Relaxed surfaces of InTl2Te6Ti15O12 (Amm2)

Miller indices refer to the conventional cell with roughly a = 4.1 Å, b = 4.1 Å, c = 74.7 Å. A slab's termination, or an adsorbate's site, needn't be the most stable one. Unless it was free, the lattice is the bulk crystal's, which may come from another functional.

A (013) slab (5 In, 60 O, 30 Te, 75 Ti and 10 Tl atoms), relaxed in r2SCAN with the first 45 atoms held:
180
Lattice="4.0736 0 0 0 38.0046 0 0 0 35.6611" pbc="T T F"
Ti 2.037 10.415 15.673
Ti 0 23.063 15.676
O 2.037 23.155 15.661
Ti 2.037 35.687 15.683
Ti 0 8.455 15.99
O 2.037 8.459 15.989
O 0 21.097 15.994
Ti 0 33.748 15.997
O 2.037 33.736 15.999
Ti 2.037 6.5 16.306
O 2.037 19.04 16.327
Ti 0 19.131 16.312
Ti 2.037 31.78 16.315
Te 0 4.467 16.635
Te 0 29.724 16.648
In 2.037 1.922 17.047
Tl 2.037 14.938 16.991
Te 0 25.44 17.341
Ti 0 10.743 17.669
O 2.037 10.837 17.654
Ti 2.037 23.378 17.675
Ti 0 36.015 17.68
O 2.037 36.141 17.659
O 0 8.78 17.987
Ti 0 21.42 17.991
O 2.037 21.42 17.991
O 0 34.059 17.996
O 2.037 6.727 18.319
Ti 0 6.81 18.306
Ti 2.037 19.463 18.308
O 2.037 32.007 18.328
Ti 0 32.096 18.314
Te 0 17.401 18.642
Tl 2.037 27.899 18.993
Te 0 0.413 19.341
Te 0 13.121 19.334
Ti 2.037 11.062 19.667
Ti 0 23.709 19.671
O 2.037 23.801 19.656
Ti 2.037 36.333 19.678
Ti 0 9.101 19.985
O 2.037 9.105 19.984
O 0 21.744 19.989
Ti 0 34.394 19.992
O 2.037 34.382 19.994
Te 0 10.736 6.962
Te 0 36.225 7.058
Te 0 29.319 7.572
O 2.037 7.138 7.664
O 2.037 32.543 7.677
Te 0 3.718 7.866
Ti 2.037 9.1 7.877
Ti 2.037 34.495 7.879
Ti 0 7.169 8.121
Ti 0 32.507 8.104
Ti 2.037 5.338 8.484
Ti 2.037 30.736 8.458
In 2.037 0.359 8.587
Tl 2.037 12.96 8.723
Te 0 23.638 8.954
Ti 0 9.466 9.681
O 2.037 9.572 9.706
O 2.037 20.049 9.663
Ti 0 34.805 9.694
O 2.037 34.901 9.721
Te 0 16.588 9.876
Ti 2.037 22.018 9.875
O 0 7.497 10.012
O 0 32.835 10.002
Ti 0 20.087 10.12
Ti 0 5.516 10.333
O 2.037 30.734 10.345
Ti 0 30.858 10.33
O 2.037 5.431 10.367
Ti 2.037 18.25 10.491
Tl 2.037 25.924 10.687
Te 0 11.895 11.286
Te 0 37.203 11.314
Ti 2.037 9.79 11.711
Ti 0 22.393 11.681
O 2.037 22.494 11.701
Ti 2.037 35.094 11.722
Ti 0 7.818 12.025
O 2.037 7.82 11.992
O 0 20.425 12.012
Ti 0 33.117 12.019
O 2.037 33.117 11.994
Ti 2.037 5.847 12.348
Ti 0 18.456 12.343
Ti 2.037 31.135 12.34
O 2.037 18.349 12.374
Te 0 29.052 12.548
Te 0 3.79 12.603
Tl 2.037 14.293 12.979
In 2.037 1.261 13.064
Te 0 24.815 13.279
Ti 0 10.103 13.686
O 2.037 10.225 13.653
Ti 2.037 22.733 13.707
Ti 0 35.387 13.691
O 2.037 35.52 13.666
O 0 8.136 13.994
Ti 0 20.762 14.024
O 2.037 20.76 13.989
O 0 33.42 13.998
O 2.037 6.067 14.328
Ti 0 6.159 14.313
O 2.037 31.345 14.329
Ti 0 31.452 14.308
Ti 2.037 18.794 14.351
Te 0 16.702 14.616
Tl 2.037 27.363 14.887
Te 0 12.49 15.318
Te 0 37.773 15.353
Ti 2.037 7.142 20.297
O 2.037 19.682 20.323
Ti 0 19.783 20.31
Ti 2.037 32.435 20.323
Te 0 5.112 20.622
Te 0 30.387 20.669
In 2.037 2.54 21.031
Tl 2.037 15.44 21.039
Te 0 26.086 21.351
Ti 0 11.363 21.687
O 2.037 11.484 21.661
Ti 2.037 24.024 21.676
Ti 0 36.659 21.68
O 2.037 36.816 21.662
O 0 9.413 21.988
Ti 0 22.069 21.98
O 2.037 22.07 21.996
O 0 34.729 22.008
O 2.037 7.35 22.31
Ti 0 7.453 22.288
Ti 2.037 20.117 22.308
Ti 0 32.791 22.32
O 2.037 32.661 22.352
Te 0 18.038 22.632
Tl 2.037 28.53 22.861
Te 0 1.136 23.427
Te 0 13.737 23.469
Ti 2.037 11.66 23.711
Ti 0 24.331 23.675
O 2.037 24.468 23.665
Ti 2.037 37.011 23.708
Ti 0 9.713 24.023
O 2.037 9.708 23.958
O 0 22.39 23.994
Ti 0 35.081 24.048
O 2.037 35.067 23.976
Ti 2.037 7.777 24.304
O 2.037 20.324 24.323
Ti 0 20.445 24.317
Ti 2.037 33.142 24.351
Te 0 5.689 24.644
Te 0 31.06 24.756
Tl 2.037 16.628 24.933
In 2.037 3.236 25.28
Te 0 26.753 25.436
Ti 0 11.849 25.621
Ti 0 37.229 25.617
O 2.037 37.484 25.649
O 2.037 12.073 25.666
Ti 2.037 24.65 25.71
O 0 10.017 26.04
Ti 0 22.723 26.031
O 2.037 22.708 25.965
O 0 35.415 26.066
Ti 0 8.151 26.176
Ti 0 33.546 26.222
O 2.037 7.934 26.286
Ti 2.037 20.773 26.327
O 2.037 33.325 26.341
Te 0 18.73 26.72
Tl 2.037 29.15 26.663
Ti 0 24.855 27.617
O 2.037 25.108 27.656
O 0 23.037 28.047
Ti 0 21.165 28.203
O 2.037 20.975 28.312

A (015) slab (3 In, 36 O, 18 Te, 45 Ti and 6 Tl atoms), relaxed in r2SCAN with the first 48 atoms held:
108
Lattice="4.0736 0 0 0 38.8568 0 0 0 28.1644" pbc="T T F"
Te 0 33.076 11.563
O 2.037 9.319 11.683
Ti 0 9.4 11.661
O 0 24.427 11.8
Ti 0 0.583 11.943
O 2.037 0.706 11.91
Te 0 15.783 12.035
O 2.037 22.416 12.342
Ti 0 22.505 12.318
O 0 37.527 12.459
Ti 2.037 13.769 12.578
Te 0 28.886 12.693
O 2.037 35.519 13
Ti 0 35.607 12.976
Ti 0 11.852 13.095
O 2.037 11.855 13.094
Ti 2.037 26.869 13.237
Te 0 3.143 13.348
Tl 2.037 18.403 13.424
Ti 2.037 9.94 13.611
Ti 0 24.954 13.753
O 2.037 24.954 13.753
Ti 2.037 1.104 13.898
Te 0 7.951 14.147
Tl 2.037 31.502 14.083
Ti 2.037 23.04 14.27
Ti 0 38.065 14.409
O 2.037 38.053 14.412
Ti 0 14.3 14.531
O 2.037 14.393 14.506
In 2.037 5.462 14.818
Te 0 21.023 14.813
Ti 2.037 36.14 14.928
O 0 12.38 15.048
Ti 0 27.403 15.189
O 2.037 27.493 15.164
Te 0 34.13 15.47
O 2.037 10.372 15.59
Ti 0 10.454 15.568
O 0 25.481 15.707
O 2.037 1.759 15.817
Ti 0 1.636 15.85
Te 0 16.837 15.942
O 2.037 23.469 16.249
Ti 0 23.558 16.225
O 0 38.58 16.366
Ti 2.037 14.823 16.485
Te 0 29.939 16.6
O 2.037 25.377 7.364
Ti 0 25.195 7.489
Te 0 14.31 7.798
O 0 23.357 7.856
O 2.037 21.357 8.44
Ti 0 21.58 8.462
Te 0 27.776 8.715
O 2.037 10.764 8.826
Ti 2.037 12.733 8.832
Te 0 1.493 9.046
Te 0 7.45 9.251
Ti 0 10.811 9.278
Ti 2.037 25.785 9.319
Tl 2.037 16.663 9.407
Ti 2.037 9.057 9.816
Ti 0 23.886 9.821
O 2.037 23.901 9.875
O 2.037 36.802 10.165
Ti 2.037 38.818 10.165
Ti 2.037 21.991 10.337
Tl 2.037 30.081 10.266
In 2.037 3.728 10.432
Ti 0 13.258 10.612
O 2.037 13.363 10.61
Ti 0 36.983 10.617
Te 0 19.961 10.821
O 0 11.333 11.127
Ti 2.037 35.046 11.195
Ti 0 26.326 11.266
O 2.037 26.456 11.27
O 2.037 36.557 16.894
Ti 0 36.687 16.9
Ti 0 12.922 17.021
O 2.037 12.911 16.967
Ti 2.037 27.966 16.969
Te 0 4.243 17.352
Ti 2.037 11.034 17.525
Tl 2.037 20.351 17.493
Ti 0 26.022 17.548
Ti 2.037 2.162 17.837
Tl 2.037 32.926 17.89
Ti 2.037 24.203 17.996
O 2.037 26.214 17.997
Te 0 8.997 18.107
Ti 0 0.277 18.349
O 2.037 0.257 18.293
Ti 0 15.243 18.343
O 2.037 15.475 18.371
Ti 2.037 37.227 18.845
In 2.037 6.592 18.922
O 0 13.472 18.986
Te 0 22.754 19.142
Ti 0 11.635 19.346
Te 0 35.23 19.448
O 2.037 11.425 19.477
Ti 0 2.563 19.722
O 2.037 2.817 19.729
O 0 0.795 20.323
Ti 0 37.804 20.673
O 2.037 37.629 20.801

A (015) slab (5 In, 60 O, 30 Te, 75 Ti and 10 Tl atoms), relaxed in r2SCAN with the first 48 atoms held:
180
Lattice="4.0736 0 0 0 38.8568 0 0 0 35.9786" pbc="T T F"
Te 0 34.13 15.47
O 2.037 10.372 15.59
Ti 0 10.454 15.568
O 0 25.481 15.707
O 2.037 1.759 15.817
Ti 0 1.636 15.85
Te 0 16.837 15.942
O 2.037 23.469 16.249
Ti 0 23.558 16.225
O 0 38.58 16.366
Ti 2.037 14.823 16.485
Te 0 29.939 16.6
O 2.037 36.573 16.907
Ti 0 36.66 16.884
Ti 0 12.905 17.002
O 2.037 12.909 17.001
Ti 2.037 27.922 17.144
Te 0 4.196 17.255
Tl 2.037 19.457 17.331
Ti 2.037 10.993 17.518
Ti 0 26.008 17.66
O 2.037 26.008 17.66
Ti 2.037 2.158 17.805
Tl 2.037 32.555 17.991
Te 0 9.004 18.054
Ti 2.037 24.093 18.177
Ti 0 0.262 18.316
O 2.037 0.25 18.319
Ti 0 15.354 18.438
O 2.037 15.446 18.413
In 2.037 6.516 18.726
Te 0 22.077 18.721
Ti 2.037 37.194 18.835
O 0 13.434 18.956
Ti 0 28.457 19.096
O 2.037 28.547 19.071
Te 0 35.183 19.377
O 2.037 11.426 19.497
Ti 0 11.507 19.475
O 0 26.535 19.614
O 2.037 2.813 19.724
Ti 0 2.69 19.757
Te 0 17.891 19.849
Ti 0 24.612 20.133
O 2.037 24.523 20.157
O 0 0.777 20.273
Ti 2.037 15.876 20.393
Te 0 30.993 20.507
O 2.037 25.464 7.354
Ti 0 25.278 7.478
Te 0 14.269 7.803
O 0 23.437 7.822
O 2.037 21.434 8.392
Ti 0 21.657 8.413
Te 0 27.852 8.729
O 2.037 10.759 8.859
Ti 2.037 12.73 8.868
Te 0 1.582 9.097
Te 0 7.418 9.336
Ti 0 10.822 9.309
Ti 2.037 25.849 9.31
Tl 2.037 16.659 9.396
Ti 0 23.945 9.793
Ti 2.037 9.052 9.852
O 2.037 23.959 9.855
Ti 2.037 0.009 10.171
Tl 2.037 30.151 10.225
O 2.037 36.888 10.166
Ti 2.037 22.041 10.296
In 2.037 3.849 10.452
Ti 0 13.271 10.633
O 2.037 13.373 10.642
Ti 0 36.963 10.612
Te 0 19.997 10.738
Te 0 33.485 10.699
O 0 11.342 11.155
Ti 2.037 35.188 11.182
Ti 0 26.367 11.272
O 2.037 26.49 11.259
O 2.037 9.315 11.718
Ti 0 9.402 11.68
O 0 24.46 11.786
Ti 0 0.56 11.923
O 2.037 0.68 11.939
Te 0 15.832 11.998
O 2.037 22.431 12.315
Ti 0 22.545 12.275
O 0 37.508 12.463
Ti 2.037 13.792 12.613
Te 0 28.94 12.699
O 2.037 35.479 13.045
Ti 0 35.596 13
Ti 0 11.86 13.123
O 2.037 11.861 13.091
Ti 2.037 26.882 13.24
Te 0 3.161 13.254
Tl 2.037 18.594 13.282
Ti 2.037 9.935 13.647
O 2.037 24.968 13.743
Ti 0 24.973 13.755
Ti 2.037 1.125 13.913
Te 0 7.914 14.113
Tl 2.037 31.458 14.162
Ti 2.037 23.051 14.253
Ti 0 38.058 14.434
O 2.037 38.052 14.399
Ti 0 14.313 14.546
O 2.037 14.416 14.501
In 2.037 5.426 14.801
Te 0 21.036 14.779
O 0 12.384 15.048
Ti 2.037 36.139 14.963
Ti 0 27.398 15.185
O 2.037 27.514 15.166
O 2.037 37.614 20.821
Ti 0 37.727 20.8
Ti 0 13.956 20.902
O 2.037 13.962 20.913
Ti 2.037 28.981 21.016
Te 0 5.248 21.169
Ti 2.037 12.041 21.42
Tl 2.037 20.326 21.381
Ti 0 27.065 21.539
O 2.037 27.069 21.577
Ti 2.037 3.218 21.719
Tl 2.037 33.669 21.833
Te 0 10.052 21.952
Ti 2.037 25.14 22.057
Ti 0 1.317 22.224
O 2.037 1.31 22.239
O 2.037 16.501 22.333
Ti 0 16.384 22.373
In 2.037 7.533 22.65
Te 0 23.105 22.686
Ti 2.037 38.259 22.751
O 0 14.473 22.867
O 2.037 29.636 22.934
Ti 0 29.529 22.978
Te 0 36.211 23.302
O 2.037 12.453 23.4
Ti 0 12.555 23.366
O 0 27.608 23.509
O 2.037 3.891 23.646
Ti 0 3.736 23.685
Te 0 18.931 23.916
O 2.037 25.574 24.031
Ti 0 25.688 24.038
O 0 1.842 24.195
Ti 2.037 16.886 24.354
O 2.037 38.675 24.731
Ti 0 38.8 24.721
O 2.037 14.968 24.798
Ti 2.037 29.931 24.796
Ti 0 14.979 24.861
Te 0 6.364 25.183
Te 0 31.662 25.227
Ti 2.037 13.082 25.339
Tl 2.037 22.336 25.28
Ti 0 28.136 25.358
Ti 2.037 4.276 25.668
Ti 2.037 26.251 25.795
O 2.037 28.229 25.808
Tl 2.037 35.021 25.771
Te 0 11.039 25.89
O 2.037 2.367 26.12
Ti 0 2.389 26.185
Ti 0 17.266 26.239
O 2.037 17.488 26.26
Ti 2.037 0.479 26.678
In 2.037 8.671 26.783
O 0 15.484 26.837
Te 0 24.759 26.901
Ti 0 13.643 27.165
O 2.037 13.439 27.295
Te 0 37.333 27.273
Ti 0 4.671 27.551
O 2.037 4.93 27.556
O 0 2.906 28.159
Ti 0 1.056 28.502
O 2.037 0.877 28.631
